Relaxed surfaces of La6WO12 (R-3)

Miller indices refer to the conventional cell with roughly a = 10.4 Å, c = 10.0 Å. A slab's termination, or an adsorbate's site, needn't be the most stable one. Unless it was free, the lattice is the bulk crystal's, which may come from another functional.

A (3-1-21) slab (24 La, 48 O and 4 W atoms), relaxed in r2SCAN:
76
Lattice="6.8093 0 0 2.9657 14.0039 0 0 0 27.8323" pbc="T T F"
O 6.741 11.937 8.1
O 3.494 2.085 8.235
O 3.217 13.801 8.203
O 3.176 9.999 8.387
O 2.808 5.699 8.709
La 4.728 0.008 8.756
La 4.553 11.931 8.812
O 7.384 4.197 8.853
La 4.742 3.774 8.954
La 1.294 1.643 9.117
La 4.131 8.083 9.126
O 6.155 6.455 9.166
La 7.887 10.298 9.296
W 7.923 5.877 9.448
O 8.442 7.752 9.747
O 5.643 9.833 9.818
O 5.765 1.873 9.865
O 5.534 13.787 10.025
O 8.522 12.359 10.566
O 4.403 3.991 11.205
O 7.976 5.536 11.231
O 4.242 7.918 11.409
O 1.246 1.976 11.525
O 8.229 10.059 11.879
O 3.813 11.472 12.087
La 5.773 2.097 12.221
La 5.433 5.908 12.159
La 5.693 9.792 12.189
La 5.138 13.911 12.325
La 2.089 7.704 12.369
W 8.819 11.918 12.371
La 2.34 3.72 12.612
O 6.868 12.148 12.798
O 9.317 13.695 12.825
O 3.633 1.767 13.099
O 6.627 7.676 13.084
O 3.406 5.805 13.291
O 6.64 4.151 13.506
O 8.955 11.504 14.327
O 5.381 9.85 14.542
O 2.159 7.98 14.749
O 5.153 13.888 14.733
O 6.278 1.96 15.007
O 1.918 3.508 15.035
La 6.447 11.935 15.22
La 3.649 1.744 15.507
W 6.776 3.738 15.461
La 6.697 7.951 15.463
La 3.094 5.863 15.643
La 3.014 13.559 15.611
O 4.973 4.184 15.745
La 3.353 9.747 15.673
O 7.366 5.596 15.953
O 7.541 13.679 16.307
O 4.544 7.737 16.424
O 7.62 10.119 16.601
O 4.383 11.664 16.628
O 7.073 3.296 17.266
O 3.253 1.868 17.807
O 3.144 5.822 18.015
O 3.022 13.782 17.968
O 7.154 7.903 18.085
W 7.673 9.778 18.384
La 7.709 5.357 18.536
La 4.526 0.008 18.715
La 4.656 7.572 18.707
O 2.632 9.201 18.666
La 4.045 11.882 18.878
La 4.234 3.724 19.02
O 8.212 11.458 18.979
La 1.093 1.643 19.076
O 5.978 9.957 19.123
O 5.61 5.657 19.445
O 5.569 1.854 19.629
O 5.292 13.57 19.597
O 2.045 3.718 19.732
